Computed properties of CsSnH2Br (Cm)

CsSnH2Br was derived from CsSnF2Br (Cm; itself a constructed crystal) by replacing F by H.

PBEsol: plane-wave DFT (our DFT code), gave the structure
HSE06: hybrid DFT (VASP), relaxed for itself
PET-MAD-S 1.6: machine-learned potential, relaxed for itself
r2SCAN: meta-GGA DFT (GPAW), relaxed for itself

Computing times, on virtual CPUs of a shared AMD EPYC server
Method | k-points | One run
PBEsol (our DFT code) | 5×5×4 | 20 s on 1 CPU
r2SCAN (GPAW) | 5×5×4 | not given
r2SCAN (our DFT code) | 5×5×4 | 16 s on 1 CPU
HISS (our DFT code) | 3×3×3 | 33 s on 1 CPU
HSE06 (VASP) | 3×3×3 | not given
HSE06 (our DFT code) | 3×3×3 | 35 s on 1 CPU
PET-MAD-S 1.6 | n/a | under 1 s on 1 CPU
One run is the wall time to compute the 5-atom cell from scratch, at fixed geometry with those k-points, plus any analysis of its bands, orbitals and charges, which differs between methods. Semilocal runs correct the energies, forces and stresses of HISS (our DFT code), HSE06 (VASP) and HSE06 (our DFT code) for a coarse k-mesh, and a single run's time leaves them out.

The formation energy's elemental references include the Br2 molecule. The HSE06 k-mesh is coarse, which can put its gap about 0.05 eV off.

The crystal is monoclinic (Cm). Its primitive cell in extended XYZ format, in Å:
5
Lattice="-3.5411 3.5428 0.169 3.5411 3.5428 0.169 0 -1.3183 -5.6581" pbc="T T T"
H -1.284 2.139 -1.433
H 1.284 2.139 -1.433
Br 0 2.047 -4.428
Sn 0 3.355 -1.813
Cs 0 5.58 -5.153

Cs has 4 H at 3.10 to 3.12 Å; Sn has 2 Br at 2.92 to 3.04 and 2 H at 1.81 Å.

At 0 K, PBEsol finds almost no stiffness against one strain, though LDA in the program GPAW finds no imaginary vibration at the zone centre.

Property | PBEsol | HSE06 | PET-MAD-S 1.6 | r2SCAN
Band gap (eV) | 1.47 | 2.45 | n/a | 2.13
Formation energy (eV/atom) | −0.517 | −0.510 | −0.572 | −0.585
Volume per atom (Å³) | 28.08 | 30.74 | 30.06 | 30.00
Mean static permittivity | 17.2 | n/a | n/a | n/a
Harmonic-mean electron mass (m_e) | 0.517 | 0.503 | n/a | 0.611
Harmonic-mean hole mass (m_e) | 0.65 | 0.79 | n/a | 0.84

In PBEsol the gap is indirect; the conduction edge is mainly Sn p. r2SCAN in our DFT code disagrees on the mean static permittivity, giving 11.2. LDA in the program GPAW disagrees on the volume per atom, giving 25.92 Å³.